Relaxed crystal structures

InSe (P-6m2), relaxed in HSE06+D3:
{"group": "P-6m2", "cell": {"a": 3.969, "c": 8.997}, "sites": [["In", "2g", 0, 0, 0.1535], ["Se", "2h", "1/3", "2/3", 0.2952]]}

InS (P-3m1), relaxed in HSE06+D3:
{"group": "P-3m1", "cell": {"a": 3.849, "c": 7.875}, "sites": [["In", "2c", 0, 0, 0.1758], ["S", "2d", "1/3", "2/3", 0.3224]]}

InS (R-3m), relaxed in HSE06+D3:
{"group": "R-3m", "cell": {"a": 3.845, "c": 23.895}, "sites": [["In", "6c", 0, 0, 0.058], ["S", "6c", 0, 0, 0.227]]}

BSe (P-3m1), relaxed in HSE06+D3:
{"group": "P-3m1", "cell": {"a": 3.224, "c": 6.926}, "sites": [["B", "2c", 0, 0, 0.121], ["Se", "2d", "1/3", "2/3", 0.2517]]}

BTe (P-3m1), relaxed in HSE06+D3:
{"group": "P-3m1", "cell": {"a": 3.527, "c": 7.295}, "sites": [["B", "2c", 0, 0, 0.1145], ["Te", "2d", "1/3", "2/3", 0.2523]]}

BS (P-3m1), relaxed in HSE06+D3:
{"group": "P-3m1", "cell": {"a": 3.023, "c": 6.726}, "sites": [["B", "2c", 0, 0, 0.1259], ["S", "2d", "1/3", "2/3", 0.2483]]}
